Relaxed structures from a DFT study of these cases:
- SiH2I2 adsorbed on a full inhibitor layer of butanethiol (bound by BuSH → C4H9S* + ½ H2; 6.1 per nm²) on bare Cu(111)
- the reaction SiH2I2 → SiHI2* + H* at a full inhibitor layer of butanethiol (bound by BuSH → C4H9S* + ½ H2; 6.1 per nm²) on bare Cu(111)
- the reaction [C4H9S]* + SiH2I2 → I* + [C4H9S]SiH2I* at a full inhibitor layer of butanethiol (bound by BuSH → C4H9S* + ½ H2; 6.1 per nm²) on bare Cu(111)
- the reaction SiH2I2 → SiH2I* + I* at a full inhibitor layer of butanethiol (bound by BuSH → C4H9S* + ½ H2; 6.1 per nm²) on bare Cu(111)
- SiH2I2 adsorbed on a full inhibitor layer of butanethiol (bound by BuSH → C4H9S* + ½ H2; 6.1 per nm²), less one molecule per cell, on bare Cu(111)
- the reaction SiH2I2 → SiH2I* + I* at a full inhibitor layer of butanethiol (bound by BuSH → C4H9S* + ½ H2; 6.1 per nm²), less one molecule per cell, on bare Cu(111)

They can include metastable forms and reference structures, such as a clean host or a free molecule. Learned potentials proposed many of the starting structures, and made any amorphous part.

A slab (C36Cu108H83I2S9Si), relaxed in r2SCAN+rVV10 with the first 54 atoms held:
239
Lattice="13.0813 0 0 -6.5407 11.3288 0 0 0 32.5" pbc="T T F"
Cu 2.907 0 6
Cu 7.267 0 6
Cu 11.628 0 6
Cu 0.727 1.259 6
Cu 5.087 1.259 6
Cu 9.448 1.259 6
Cu -1.454 2.518 6
Cu 2.907 2.518 6
Cu 7.267 2.518 6
Cu 0.727 3.776 6
Cu 5.087 3.776 6
Cu 9.448 3.776 6
Cu -1.454 5.035 6
Cu 2.907 5.035 6
Cu 7.267 5.035 6
Cu -3.634 6.294 6
Cu 0.727 6.294 6
Cu 5.087 6.294 6
Cu -1.454 7.553 6
Cu 2.907 7.553 6
Cu 7.267 7.553 6
Cu -3.634 8.811 6
Cu 0.727 8.811 6
Cu 5.087 8.811 6
Cu -5.814 10.07 6
Cu -1.453 10.07 6
Cu 2.907 10.07 6
Cu 1.454 0 8.056
Cu 5.814 0 8.056
Cu 10.174 0 8.056
Cu -0.727 1.259 8.056
Cu 3.634 1.259 8.056
Cu 7.994 1.259 8.056
Cu 1.454 2.518 8.056
Cu 5.814 2.518 8.056
Cu 10.174 2.518 8.056
Cu -0.727 3.776 8.056
Cu 3.634 3.776 8.056
Cu 7.994 3.776 8.056
Cu -2.907 5.035 8.056
Cu 1.454 5.035 8.056
Cu 5.814 5.035 8.056
Cu -0.727 6.294 8.056
Cu 3.634 6.294 8.056
Cu 7.994 6.294 8.056
Cu -2.907 7.553 8.056
Cu 1.454 7.553 8.056
Cu 5.814 7.553 8.056
Cu -5.087 8.811 8.056
Cu -0.727 8.811 8.056
Cu 3.634 8.811 8.056
Cu -2.907 10.07 8.056
Cu 1.454 10.07 8.056
Cu 5.814 10.07 8.056
Cu 2.177 1.244 10.121
Cu 6.542 1.241 10.083
Cu 10.899 1.244 10.12
Cu -0.014 2.509 10.076
Cu 4.345 2.521 10.07
Cu 8.742 2.501 10.085
Cu 2.168 3.761 10.127
Cu 6.535 3.798 10.106
Cu 10.893 3.77 10.147
Cu -0.04 5.023 10.109
Cu 4.351 5.029 10.128
Cu -2.203 6.286 10.141
Cu 2.163 6.278 10.09
Cu -4.332 7.536 10.127
Cu -0.007 7.53 10.105
Cu 4.352 7.512 10.081
Cu -2.176 8.81 10.126
Cu 2.164 8.814 10.086
Cu 6.536 8.779 10.103
Cu 4.375 10.049 10.091
Cu -4.371 10.062 10.08
Cu -0.008 10.069 10.102
Cu -2.178 11.315 10.11
Cu 2.175 11.31 10.096
Cu 6.534 11.305 10.09
Cu 8.702 5.035 10.151
Cu 6.534 6.28 10.151
Cu 7.228 2.498 12.015
Cu 2.971 0.025 12.142
Cu 0.735 1.233 12.094
Cu 5.092 1.305 12.116
Cu 0.649 3.724 12.111
Cu 0.704 6.29 12.14
Cu -1.465 7.549 12.139
Cu 2.831 7.578 12.068
Cu 7.342 7.587 12.126
Cu 5.09 8.73 12.123
Cu 0.745 8.819 12.126
Cu 2.984 10.016 12.108
Cu 7.207 10.019 12.117
Cu 7.269 0.011 12.166
Cu 9.446 1.235 12.158
Cu 2.864 2.485 12.184
Cu 11.59 2.545 12.163
Cu 5.059 3.725 12.186
Cu 9.44 3.747 12.167
Cu -1.488 5.033 12.227
Cu 2.921 5.044 12.175
Cu -3.61 8.856 12.153
Cu -1.431 10.172 12.193
Cu 5.094 11.262 12.163
Cu 7.261 5.011 12.305
Cu 5.101 6.283 12.261
Cu 9.416 6.291 12.322
H 4.392 4.974 13.014
S -0.596 1.392 13.889
S 1.367 5 13.879
S 4.012 7.652 13.949
S -0.593 8.955 13.899
S -4.481 10.243 13.869
S 2.434 11.137 13.932
H 2.759 2.43 14.011
Si 4.306 2.412 14.118
S -2.235 5.973 14.138
S 7.073 6.519 14.056
I 7.977 3.073 14.318
H 4.742 9.796 14.794
H 10.095 1.563 15.136
H -4.335 8.24 15.12
H 1.373 1.075 15.217
H 0.839 2.77 15.227
C 4.764 8.782 15.187
S 4.811 0.675 15.315
C 0.509 1.735 15.336
H 0.217 6.522 15.324
H 5.808 8.468 15.259
C -3.943 9.236 15.303
H -2.854 9.196 15.263
C 9.802 0.551 15.409
H -1.331 4.146 15.415
C 1.154 5.969 15.433
H 1.993 6.671 15.422
H 0.527 10.411 15.399
H 1.197 8.774 15.456
C 0.275 9.355 15.478
H 9.991 4.195 15.553
C -2.188 4.807 15.574
H 4.172 11.315 15.581
C 7.758 6.124 15.716
H 8.789 6.468 15.743
I 4.578 4.27 15.829
H 7.769 5.038 15.777
H 7.934 0.966 16.356
H 2.994 8.98 16.378
C 4.022 8.63 16.505
H 12.493 0.454 16.641
C 8.908 0.552 16.627
C -0.216 1.482 16.641
H 1.988 4.347 16.551
H 5.855 6.566 16.59
C -4.464 9.844 16.593
H -5.56 9.86 16.571
H -4.138 10.886 16.64
H -1.095 2.13 16.704
C 1.195 5.087 16.67
H 3.952 7.562 16.745
H -0.965 8.061 16.681
C -0.559 9.075 16.711
H -1.418 9.749 16.71
H 0.264 4.526 16.775
H 5.936 2.128 16.877
C -2.085 5.577 16.884
H -2.806 6.399 16.895
C 6.91 6.665 16.851
C 5.375 1.198 16.977
H -1.106 6.049 16.963
H 7.089 7.73 17.001
H 2.2 10.857 16.963
H 6.082 0.42 17.27
H 9.809 2.348 17.332
H 4.79 10.418 17.424
H 3.513 2.012 17.658
H -4.117 8.026 17.709
C 4.677 9.36 17.671
H 1.518 0.998 17.801
C 9.514 1.383 17.751
H 2.343 6.532 17.759
H 5.689 8.973 17.807
C -3.969 9.102 17.835
C 0.668 1.677 17.867
H 1.088 2.685 17.864
H 7.093 4.821 17.928
C 1.475 5.888 17.938
H -2.892 9.237 17.925
C 4.282 1.324 18.018
H 1.112 8.606 17.978
C 0.246 9.272 17.996
H 0.652 10.285 18.022
H 10.433 0.912 18.107
H -1.65 3.837 18.077
H 9.74 4.293 18.056
C -2.326 4.698 18.106
C 7.162 5.894 18.146
H 0.638 6.561 18.149
H 3.801 0.349 18.156
H 8.185 6.07 18.497
H 7.679 2.161 18.603
C 8.569 1.613 18.92
H 5.144 6.042 18.91
H 2.929 9.723 18.906
H 2.612 4.362 18.961
C 3.901 9.231 18.975
H 7.358 9.404 19.083
C -4.643 9.563 19.12
H 12.597 0.416 19.204
C -0.073 1.428 19.175
H 5.224 2.831 19.222
C 1.75 5.009 19.15
C 6.166 6.247 19.242
H 3.726 8.182 19.228
H -0.904 2.126 19.307
H -1.06 8.074 19.256
C -0.56 9.044 19.267
H -4.481 10.629 19.293
H 8.238 0.668 19.361
C 4.823 1.819 19.356
H 0.896 4.368 19.386
C -2.142 5.443 19.421
H -1.332 9.81 19.389
H -1.111 5.782 19.542
H -2.787 6.326 19.467
H 6.223 7.306 19.508
H 5.667 1.192 19.665
H 9.053 2.192 19.711
H 4.443 9.687 19.807
H 0.593 1.538 20.035
H 1.969 5.609 20.036
H -4.256 9.022 19.987
H 6.346 5.667 20.149
H 2.896 2.416 20.153
H 0.082 9.081 20.151
H -2.384 4.809 20.276
C 3.761 1.817 20.448
H 3.407 0.802 20.645
H 4.146 2.224 21.384

A slab (C36Cu108H83I2S9Si), relaxed in r2SCAN+rVV10 with the first 54 atoms held:
239
Lattice="13.0813 0 0 -6.5407 11.3288 0 0 0 32.5" pbc="T T F"
Cu 2.907 0 6
Cu 7.267 0 6
Cu 11.628 0 6
Cu 0.727 1.259 6
Cu 5.087 1.259 6
Cu 9.448 1.259 6
Cu -1.454 2.518 6
Cu 2.907 2.518 6
Cu 7.267 2.518 6
Cu 0.727 3.776 6
Cu 5.087 3.776 6
Cu 9.448 3.776 6
Cu -1.454 5.035 6
Cu 2.907 5.035 6
Cu 7.267 5.035 6
Cu -3.634 6.294 6
Cu 0.727 6.294 6
Cu 5.087 6.294 6
Cu -1.454 7.553 6
Cu 2.907 7.553 6
Cu 7.267 7.553 6
Cu -3.634 8.811 6
Cu 0.727 8.811 6
Cu 5.087 8.811 6
Cu -5.814 10.07 6
Cu -1.453 10.07 6
Cu 2.907 10.07 6
Cu 1.454 0 8.056
Cu 5.814 0 8.056
Cu 10.174 0 8.056
Cu -0.727 1.259 8.056
Cu 3.634 1.259 8.056
Cu 7.994 1.259 8.056
Cu 1.454 2.518 8.056
Cu 5.814 2.518 8.056
Cu 10.174 2.518 8.056
Cu -0.727 3.776 8.056
Cu 3.634 3.776 8.056
Cu 7.994 3.776 8.056
Cu -2.907 5.035 8.056
Cu 1.454 5.035 8.056
Cu 5.814 5.035 8.056
Cu -0.727 6.294 8.056
Cu 3.634 6.294 8.056
Cu 7.994 6.294 8.056
Cu -2.907 7.553 8.056
Cu 1.454 7.553 8.056
Cu 5.814 7.553 8.056
Cu -5.087 8.811 8.056
Cu -0.727 8.811 8.056
Cu 3.634 8.811 8.056
Cu -2.907 10.07 8.056
Cu 1.454 10.07 8.056
Cu 5.814 10.07 8.056
Cu 2.161 1.248 10.111
Cu 6.55 1.24 10.091
Cu -0.015 2.504 10.124
Cu 4.349 2.503 10.107
Cu 8.72 2.52 10.075
Cu 6.528 3.755 10.087
Cu 10.9 3.753 10.092
Cu -0.007 4.994 10.135
Cu 4.354 5.018 10.123
Cu 8.711 5.036 10.1
Cu -2.162 6.287 10.134
Cu 2.174 6.277 10.088
Cu 6.534 6.298 10.086
Cu 0.002 7.51 10.111
Cu 4.366 7.544 10.114
Cu 8.719 7.518 10.096
Cu -2.196 8.787 10.103
Cu 2.165 8.772 10.112
Cu 6.545 8.792 10.09
Cu -4.383 10.038 10.132
Cu -0.015 10.042 10.116
Cu 4.36 10.065 10.058
Cu -2.194 11.3 10.092
Cu 2.178 11.313 10.064
Cu 6.536 11.312 10.139
Cu 10.892 1.242 10.17
Cu 2.186 3.744 10.161
Cu 5.194 1.235 12.065
Cu 9.389 1.246 12.149
Cu 7.273 2.577 12.108
Cu 9.363 3.81 12.084
Cu 7.267 5.069 12.101
Cu 5.112 6.348 12.142
Cu 5.092 8.847 12.111
Cu 2.916 10.038 12.055
Cu -1.541 10.074 12.145
Cu 0.75 11.197 12.117
Cu -3.733 11.262 12.115
Cu 11.524 0.004 12.194
Cu 0.68 1.246 12.169
Cu 2.936 2.476 12.232
Cu 11.599 2.499 12.208
Cu 0.755 3.722 12.207
Cu 5.075 3.722 12.157
Cu -1.434 5.022 12.177
Cu 2.918 5.026 12.166
Cu 0.706 6.206 12.151
Cu -3.565 6.284 12.165
Cu -1.404 7.568 12.2
Cu 2.993 7.559 12.162
Cu 7.26 7.567 12.151
Cu 0.815 8.723 12.157
Cu -3.642 8.776 12.16
Cu 7.247 10.046 12.207
S 3.918 1.029 13.82
S 7.758 1.186 13.866
S 10.636 3.929 13.893
S 5.897 4.94 13.896
S 2.174 6.386 13.925
S -0.495 9.047 13.937
S 8.694 7.591 13.973
S 5.859 10.249 14.013
H 4.87 8.016 14.399
I 0.691 2.415 14.588
C 5.328 8.789 15.025
H 2.875 11.239 15.04
H 2.859 4.396 15.094
H -0.1 7.012 15.132
H 7.385 3.583 15.204
H 7.899 5.287 15.181
C 8.91 0.85 15.262
H 9.657 1.647 15.275
H 5.367 2.236 15.272
C 7.044 4.617 15.315
H -1.782 7.543 15.302
C -0.742 7.871 15.33
H -3.13 9.213 15.266
H -4.856 9.581 15.251
C 4.356 1.845 15.41
C 2.875 5.453 15.355
H 3.916 5.773 15.425
H 6.263 8.374 15.409
C -4.127 8.777 15.379
H 3.656 2.671 15.548
C -2.121 4.722 15.527
H -1.055 4.961 15.539
H -2.7 5.648 15.525
H 3.365 9.229 15.781
C 4.398 9.204 16.15
H 4.949 0.027 16.364
C 8.101 0.784 16.546
H 1.103 5.262 16.536
H 4.638 10.221 16.474
H 0.848 11.281 16.48
H 3.257 0.453 16.61
C 4.272 0.865 16.559
H 7.497 1.695 16.633
H 11.151 2.881 16.593
H 9.523 3.551 16.607
C 6.325 4.868 16.626
C 2.091 5.733 16.618
H 5.983 5.909 16.646
C 10.584 3.812 16.68
H 5.425 4.246 16.68
H 1.923 6.812 16.706
H -3.663 7.135 16.683
C -4.292 8.033 16.696
C -0.397 8.528 16.657
H 0.662 8.816 16.655
H 7.759 7.668 16.786
H -0.966 9.457 16.769
H -5.792 11.023 16.851
H 4.383 7.23 16.951
H 11.763 0.909 17.146
C 4.51 8.246 17.327
Si -0.001 0.611 17.734
H -0.101 6.686 17.713
H -1.738 7.269 17.743
H 5.529 8.3 17.73
H 3.076 11.086 17.654
C 8.981 0.635 17.778
H 9.656 1.49 17.836
H 5.631 1.946 17.833
H 7.544 3.573 17.839
H 2.961 4.147 17.767
H 8.09 5.238 17.8
C -0.698 7.593 17.822
H -2.909 9.23 17.826
C 4.621 1.527 17.888
C 7.193 4.611 17.852
C 2.789 5.222 17.875
C -3.937 8.869 17.92
H -4.566 9.762 17.946
H 3.942 2.37 18.048
C -2.21 4.462 18.031
H 3.777 5.677 17.965
H -1.143 4.698 18.086
H -2.741 5.417 18.088
H 2.483 8.419 18.063
S 1.014 2.409 18.217
C 3.506 8.509 18.436
H 3.619 9.509 18.85
H -1.305 11.067 18.928
H 3.529 0.125 19.126
C 8.197 0.512 19.074
C 4.529 0.559 19.057
H 1.011 5.003 19.088
C 1.982 5.499 19.136
H 1.011 10.958 19.059
H 7.557 1.384 19.239
H 11.034 2.657 19.226
H 9.417 3.37 19.225
C 10.484 3.603 19.227
H 5.574 4.231 19.244
C 6.447 4.883 19.152
H 6.091 5.917 19.188
H -3.459 7.212 19.244
C -4.106 8.093 19.218
C -0.466 8.199 19.197
H 1.797 6.564 19.259
H 3.632 7.802 19.258
H 7.943 7.75 19.334
H 0.55 8.588 19.3
H -1.157 9.022 19.39
I 6.13 10.67 19.826
H 8.866 0.422 19.933
H 4.757 1.045 20.009
C 1.576 2.257 19.963
H 2.507 2.828 19.984
H 7.086 4.719 20.022
H 2.499 5.147 20.032
H -0.616 7.455 19.983
H -3.865 8.71 20.087
H 1.828 1.217 20.166
H -2.368 4.113 20.165
H 0.315 3.818 20.739
H -0.335 2.202 20.934
C 0.587 2.787 20.983
C 1.156 2.725 22.397
H 2.085 3.306 22.44
H 1.429 1.69 22.63
H -0.097 4.287 23.229
H -0.751 2.661 23.422
C 0.171 3.248 23.434
H 0.585 3.201 24.442

A slab (C32Cu108H74I2S8Si), relaxed in r2SCAN+rVV10 with the first 54 atoms held:
225
Lattice="13.0813 0 0 -6.5407 11.3288 0 0 0 27.5" pbc="T T F"
Cu 2.907 0 6
Cu 7.267 0 6
Cu 11.628 0 6
Cu 0.727 1.259 6
Cu 5.087 1.259 6
Cu 9.448 1.259 6
Cu -1.454 2.518 6
Cu 2.907 2.518 6
Cu 7.267 2.518 6
Cu 0.727 3.776 6
Cu 5.087 3.776 6
Cu 9.448 3.776 6
Cu -1.454 5.035 6
Cu 2.907 5.035 6
Cu 7.267 5.035 6
Cu -3.634 6.294 6
Cu 0.727 6.294 6
Cu 5.087 6.294 6
Cu -1.454 7.553 6
Cu 2.907 7.553 6
Cu 7.267 7.553 6
Cu -3.634 8.811 6
Cu 0.727 8.811 6
Cu 5.087 8.811 6
Cu -5.814 10.07 6
Cu -1.453 10.07 6
Cu 2.907 10.07 6
Cu 1.454 0 8.055
Cu 5.814 0 8.055
Cu 10.174 0 8.055
Cu -0.727 1.259 8.055
Cu 3.634 1.259 8.055
Cu 7.994 1.259 8.055
Cu 1.454 2.518 8.055
Cu 5.814 2.518 8.055
Cu 10.174 2.518 8.055
Cu -0.727 3.776 8.055
Cu 3.634 3.776 8.055
Cu 7.994 3.776 8.055
Cu -2.907 5.035 8.055
Cu 1.454 5.035 8.055
Cu 5.814 5.035 8.055
Cu -0.727 6.294 8.055
Cu 3.634 6.294 8.055
Cu 7.994 6.294 8.055
Cu -2.907 7.553 8.055
Cu 1.454 7.553 8.055
Cu 5.814 7.553 8.055
Cu -5.087 8.811 8.055
Cu -0.727 8.811 8.055
Cu 3.634 8.811 8.055
Cu -2.907 10.07 8.055
Cu 1.454 10.07 8.055
Cu 5.814 10.07 8.055
Cu 2.169 1.249 10.138
Cu 6.527 1.245 10.131
Cu 10.89 1.253 10.139
Cu -0.007 2.509 10.078
Cu 4.357 2.512 10.097
Cu 8.715 2.516 10.09
Cu 2.184 3.752 10.094
Cu 6.535 3.754 10.096
Cu 10.894 3.759 10.093
Cu -0.034 5.026 10.101
Cu 4.361 5.027 10.11
Cu 8.7 5.027 10.133
Cu -2.189 6.293 10.095
Cu 2.184 6.301 10.095
Cu 6.533 6.297 10.098
Cu -0.006 7.541 10.079
Cu 4.358 7.539 10.103
Cu 8.716 7.533 10.095
Cu -2.193 8.799 10.137
Cu 2.172 8.803 10.138
Cu 6.526 8.807 10.134
Cu -4.363 10.069 10.093
Cu 0.001 10.062 10.102
Cu 4.364 10.079 10.099
Cu -2.179 11.305 10.096
Cu 2.181 11.31 10.094
Cu 6.542 11.318 10.107
Cu 5.089 1.252 12.139
Cu 9.456 1.255 12.142
Cu -1.427 2.573 12.142
Cu 7.271 2.562 12.143
Cu 5.082 3.723 12.144
Cu 9.46 3.72 12.135
Cu 0.738 3.806 12.105
Cu 2.891 5.029 12.115
Cu -3.621 6.332 12.147
Cu 0.74 6.25 12.108
Cu -1.425 7.484 12.144
Cu 7.267 7.493 12.144
Cu -3.626 8.802 12.142
Cu 5.086 8.807 12.146
Cu -5.807 10.121 12.148
Cu 2.917 10.111 12.142
Cu -3.628 11.274 12.14
Cu 0.736 11.259 12.142
Cu 0.739 1.296 12.161
Cu 2.887 2.597 12.177
Cu -1.435 5.029 12.161
Cu 7.257 5.028 12.151
Cu 5.081 6.33 12.153
Cu 2.886 7.458 12.188
Cu 0.742 8.761 12.152
Cu -1.443 10.1 12.157
Cu 5.098 11.288 12.171
S 3.577 1.235 13.896
S 12.321 1.247 13.933
S 7.928 1.262 13.897
S 5.708 5.021 13.922
S 10.059 5.013 13.911
S -0.756 8.833 13.917
S 3.569 8.813 13.906
S 7.936 8.775 13.904
H 5.396 0.345 15.198
H 9.744 2.154 15.207
H -1.139 4.18 15.169
H 7.553 4.18 15.222
H 7.49 5.947 15.241
H -1.204 5.954 15.179
H -3.339 7.805 15.173
H 5.406 9.618 15.228
H 0.854 10.029 15.241
H 0.836 0.022 15.251
H 9.678 0.386 15.286
C 4.727 1.196 15.345
C 9.078 1.298 15.346
H 1.14 1.764 15.326
H 5.321 2.112 15.29
C -1.798 5.043 15.297
C 6.889 5.04 15.344
H 5.302 7.85 15.264
H 1.133 8.284 15.307
C -3.971 8.683 15.334
H -3.339 9.573 15.273
C 0.363 0.999 15.388
I 2.07 5.338 15.391
C 4.723 8.773 15.354
C 0.367 9.058 15.37
H 3.346 0.175 16.638
H 11.788 0.418 16.629
C 3.937 1.099 16.635
C 8.286 1.382 16.637
H 7.684 2.297 16.639
C -2.542 5.009 16.618
H 7.709 7.714 16.641
C -4.747 8.614 16.635
H 7.571 0.553 16.677
C -0.43 1.092 16.678
H 3.209 1.918 16.665
H 5.511 4.085 16.675
H 9.924 4.103 16.664
C 6.124 4.993 16.652
H -3.246 5.849 16.657
H 5.417 5.832 16.699
H -0.966 8.011 16.68
H 3.29 7.984 16.747
C 3.955 8.85 16.66
C -0.426 8.965 16.658
H -5.443 9.457 16.679
H -1.194 9.747 16.675
H 3.307 9.735 16.651
H -0.845 2.103 16.772
H 1.279 3.286 17.727
Si 2.248 4.393 17.651
H 5.585 9.744 17.733
H 5.557 0.343 17.831
H 9.778 0.425 17.848
H 9.902 2.166 17.829
H -0.914 4.22 17.779
H 7.735 4.176 17.825
C -1.613 5.063 17.824
H 7.673 5.918 17.824
H -0.994 5.966 17.767
H -3.134 7.797 17.806
H -3.231 9.538 17.846
C 0.405 0.763 17.912
C 4.822 1.154 17.876
H 1.342 1.323 17.882
C 9.18 1.343 17.873
H 5.406 2.082 17.864
H 3.628 3.911 17.854
C 7.043 5.024 17.87
H 5.505 8.006 17.895
H 1.207 8.273 17.865
C -3.843 8.63 17.864
C 4.888 8.912 17.866
C 0.461 9.074 17.893
H 1.027 10.012 17.857
H -5.841 11.039 17.882
C -2.366 5.033 19.147
H 3.442 0.138 19.212
C -0.328 1.06 19.212
C 4.032 1.058 19.175
C 8.396 1.408 19.177
H 7.8 2.322 19.237
H 10.124 4.118 19.243
C 6.279 5.001 19.187
H -3.058 5.877 19.225
H 7.867 7.65 19.239
C -4.613 8.56 19.177
C -0.327 8.994 19.193
C 4.147 9.073 19.186
H 3.534 9.979 19.187
H 11.823 0.49 19.281
H 7.708 0.563 19.266
H 3.337 1.895 19.279
H -0.587 2.121 19.279
H 5.686 4.087 19.285
H 5.586 5.845 19.255
H -0.874 8.049 19.261
H -5.296 9.408 19.282
H -1.056 9.804 19.268
H 3.481 8.228 19.368
I 1.772 5.762 19.639
H 4.694 1.067 20.044
H 9.062 1.387 20.042
H -1.681 5.08 19.996
H 6.955 5.052 20.043
H -3.935 8.571 20.033
H 4.842 9.14 20.026
H 0.282 0.811 20.083
H 0.333 9.056 20.062

A slab (C32Cu108H74I2S8Si), relaxed in r2SCAN+rVV10 with the first 54 atoms held:
225
Lattice="13.0813 0 0 -6.5407 11.3288 0 0 0 27.5" pbc="T T F"
Cu 2.907 0 6
Cu 7.267 0 6
Cu 11.628 0 6
Cu 0.727 1.259 6
Cu 5.087 1.259 6
Cu 9.448 1.259 6
Cu -1.454 2.518 6
Cu 2.907 2.518 6
Cu 7.267 2.518 6
Cu 0.727 3.776 6
Cu 5.087 3.776 6
Cu 9.448 3.776 6
Cu -1.454 5.035 6
Cu 2.907 5.035 6
Cu 7.267 5.035 6
Cu -3.634 6.294 6
Cu 0.727 6.294 6
Cu 5.087 6.294 6
Cu -1.454 7.553 6
Cu 2.907 7.553 6
Cu 7.267 7.553 6
Cu -3.634 8.811 6
Cu 0.727 8.811 6
Cu 5.087 8.811 6
Cu -5.814 10.07 6
Cu -1.453 10.07 6
Cu 2.907 10.07 6
Cu 1.454 0 8.055
Cu 5.814 0 8.055
Cu 10.174 0 8.055
Cu -0.727 1.259 8.055
Cu 3.634 1.259 8.055
Cu 7.994 1.259 8.055
Cu 1.454 2.518 8.055
Cu 5.814 2.518 8.055
Cu 10.174 2.518 8.055
Cu -0.727 3.776 8.055
Cu 3.634 3.776 8.055
Cu 7.994 3.776 8.055
Cu -2.907 5.035 8.055
Cu 1.454 5.035 8.055
Cu 5.814 5.035 8.055
Cu -0.727 6.294 8.055
Cu 3.634 6.294 8.055
Cu 7.994 6.294 8.055
Cu -2.907 7.553 8.055
Cu 1.454 7.553 8.055
Cu 5.814 7.553 8.055
Cu -5.087 8.811 8.055
Cu -0.727 8.811 8.055
Cu 3.634 8.811 8.055
Cu -2.907 10.07 8.055
Cu 1.454 10.07 8.055
Cu 5.814 10.07 8.055
Cu 6.528 1.244 10.13
Cu 2.172 1.251 10.139
Cu 10.888 1.254 10.136
Cu -0.007 2.511 10.077
Cu 4.359 2.516 10.103
Cu 8.716 2.516 10.09
Cu 2.187 3.751 10.092
Cu 6.536 3.753 10.097
Cu 10.896 3.757 10.091
Cu -0.028 5.025 10.091
Cu 4.364 5.026 10.111
Cu 8.7 5.026 10.129
Cu -2.186 6.295 10.089
Cu 2.186 6.299 10.09
Cu 6.534 6.298 10.097
Cu -0.006 7.54 10.078
Cu 4.36 7.535 10.104
Cu 8.716 7.536 10.091
Cu -2.192 8.799 10.136
Cu 2.171 8.801 10.139
Cu 6.527 8.808 10.131
Cu -4.36 10.07 10.09
Cu 0.002 10.061 10.097
Cu 4.363 10.074 10.092
Cu -2.178 11.308 10.093
Cu 2.182 11.31 10.092
Cu 6.543 11.318 10.097
Cu 5.089 1.257 12.142
Cu 9.453 1.255 12.142
Cu -1.426 2.575 12.146
Cu 7.273 2.56 12.144
Cu 9.457 3.728 12.134
Cu 0.745 3.807 12.101
Cu -1.422 5.029 12.134
Cu 2.893 5.028 12.112
Cu 7.251 5.028 12.145
Cu 0.745 6.248 12.101
Cu -3.625 6.33 12.135
Cu -1.427 7.481 12.144
Cu 7.271 7.496 12.141
Cu -3.628 8.803 12.141
Cu 5.087 8.8 12.143
Cu -5.805 10.128 12.138
Cu -1.443 10.105 12.145
Cu 2.915 10.109 12.139
Cu -3.625 11.278 12.137
Cu 0.735 11.255 12.134
Cu 5.098 11.278 12.145
Cu 0.734 1.296 12.151
Cu 2.889 2.6 12.187
Cu 5.09 3.733 12.158
Cu 5.089 6.322 12.161
Cu 2.889 7.454 12.181
Cu 0.734 8.76 12.154
S 3.574 1.243 13.899
S 7.916 1.25 13.896
S 12.277 1.251 13.91
S 10.133 5.032 13.89
S -0.803 8.809 13.912
S 3.566 8.816 13.896
S 7.918 8.804 13.895
S 5.662 5.028 13.962
H -1.061 4.16 15.112
H 7.6 4.156 15.115
H -1.074 5.938 15.106
H 7.599 5.928 15.095
H 5.418 0.446 15.226
H 9.644 2.249 15.237
C -1.688 5.045 15.247
H -3.324 9.591 15.235
H 5.393 9.673 15.21
H 0.958 0.325 15.265
H 9.752 0.482 15.251
C 9.066 1.327 15.346
H 1.009 2.094 15.256
H 5.259 2.212 15.301
C 6.98 5.043 15.266
H -3.444 7.824 15.258
H 5.28 7.905 15.306
H 1.008 7.998 15.279
C -4.016 8.752 15.347
H 0.954 9.767 15.251
C 0.35 1.23 15.359
C 4.71 1.268 15.36
C 4.706 8.835 15.355
C 0.348 8.864 15.362
I 2.067 5.038 15.673
H 3.344 0.208 16.635
C 3.918 1.142 16.648
C 8.277 1.288 16.64
H -1.125 2.126 16.635
H 10.01 4.165 16.618
C -2.417 5.044 16.574
C 6.331 5.058 16.637
H -3.084 5.913 16.612
C -4.805 8.823 16.64
C 3.914 8.953 16.644
H 3.326 9.88 16.628
H 7.683 0.367 16.678
H 12.001 0.376 16.712
C -0.444 1.267 16.65
H 3.181 1.951 16.701
H 7.555 2.114 16.655
H 5.68 4.181 16.732
H 5.68 5.938 16.712
H -1.135 7.997 16.65
H 7.537 8.013 16.663
H 3.188 8.135 16.7
C -0.448 8.852 16.653
H -1.08 9.747 16.699
H -5.38 9.757 16.665
H -0.827 4.189 17.75
H 7.997 4.198 17.69
H -0.842 5.934 17.744
H 7.993 5.946 17.674
H 5.559 0.378 17.818
H 9.899 0.546 17.844
H 1.053 2.267 17.825
H 9.771 2.286 17.825
C -1.497 5.056 17.787
C 7.342 5.071 17.779
H -3.339 7.805 17.843
H 1.047 7.866 17.839
H -3.165 9.542 17.834
H 5.548 9.739 17.808
H 1.169 0.52 17.87
C 4.812 1.177 17.886
C 0.453 1.35 17.882
C 9.175 1.367 17.871
H 5.383 2.113 17.892
Si 3.037 5.05 17.924
H 5.389 8.003 17.889
C -3.911 8.74 17.873
C 0.445 8.781 17.888
C 4.809 8.934 17.88
H 1.159 9.613 17.872
H 3.844 3.827 18.079
H 3.849 6.272 18.064
C -2.281 5.053 19.094
H 3.481 0.095 19.218
C 4.028 1.042 19.185
C -0.334 1.335 19.186
C 8.392 1.325 19.176
H -1.029 2.179 19.234
H 7.686 2.157 19.237
H 10.167 4.165 19.171
C 6.692 5.082 19.156
H -2.936 5.926 19.161
H -1.038 7.958 19.24
C -4.694 8.824 19.176
C -0.346 8.803 19.189
C 4.027 9.066 19.181
H -5.25 9.764 19.24
H 3.475 10.009 19.214
H 7.816 0.398 19.259
H 12.16 0.417 19.281
H 3.295 1.846 19.291
H 6.063 4.199 19.305
H 6.057 5.963 19.288
H 7.662 8.009 19.252
H 3.298 8.258 19.289
H -0.936 9.72 19.277
I 1.537 5.067 19.872
H 7.444 5.092 19.948
H 9.056 1.384 20.041
H -1.617 5.066 19.96
H -4.033 8.766 20.043
H 4.69 9.037 20.048
H 4.69 1.075 20.054
H 0.329 1.402 20.051
H 0.315 8.743 20.057
